Crystal record: Mg4AsBrCl4 (Amm2)

This crystal was modelled from Mg4AsCl5 (P-62m; itself a randomly generated crystal) by replacing 20% of the Cl by Br in an ordered pattern.

r2SCAN: meta-GGA DFT (VASP), gave the structure
HSE06: hybrid DFT (VASP), at the r2SCAN geometry
PBEsol: plane-wave DFT (VASP), relaxed for itself

Computing times, on virtual CPUs of a shared Intel Xeon server
Method | k-points | One run
r2SCAN (VASP) | 4×4×5 | 3.3 min on 1 CPU
PBEsol (VASP) | 4×4×5 | 60 s on 1 CPU
HSE06 (VASP) | 2×2×3 | 2.5 min on 1 CPU
One run is the wall time to compute the 10-atom cell from scratch, at fixed geometry with those k-points, plus any analysis of its bands, orbitals and charges, which differs between methods.

The formation energy's elemental references include the Br2 molecule.

The crystal is orthorhombic (Amm2). Its primitive cell in JSON:
{"lattice_angstrom": [[7.5504, 0.1294, 0.0], [-3.6631, 6.3447, 0.0], [0.0, 0.0, 5.2406]], "species": ["Mg", "Mg", "Mg", "Mg", "Br", "Cl", "Cl", "Cl", "Cl", "As"], "fractional": [[0.0, 0.3385, 0.5], [0.0, 0.9862, 0.0], [0.6646, 0.6628, 0.5], [0.3354, 0.9983, 0.5], [0.0, 0.3682, 0.0], [0.6591, 0.3249, 0.5], [0.6597, 0.6603, 0.0], [0.3403, 0.0006, 0.0], [0.3409, 0.6659, 0.5], [0.0, 0.9943, 0.5]]}

Property | r2SCAN | HSE06 | PBEsol
Band gap (eV) | 3.02 | 3.41 | 2.32
Formation energy (eV/atom) | −1.631 | n/a | −1.420
Volume per atom (Å³) | 25.35 | n/a | 25.36
Mean static permittivity | n/a | n/a | 17.8

In r2SCAN the gap is indirect; the valence edge is mainly As p and Cl p; the conduction edge is mainly Mg s and Cl s. Local-orbital LDA in the program SIESTA has no result, as its relaxation didn't settle in 14 steps. The machine-learned potential PET-OMAD-S+D3(BJ) has no result, as it relaxes the crystal to another structure.

At 0 K, PBEsol finds no imaginary vibration at the zone centre.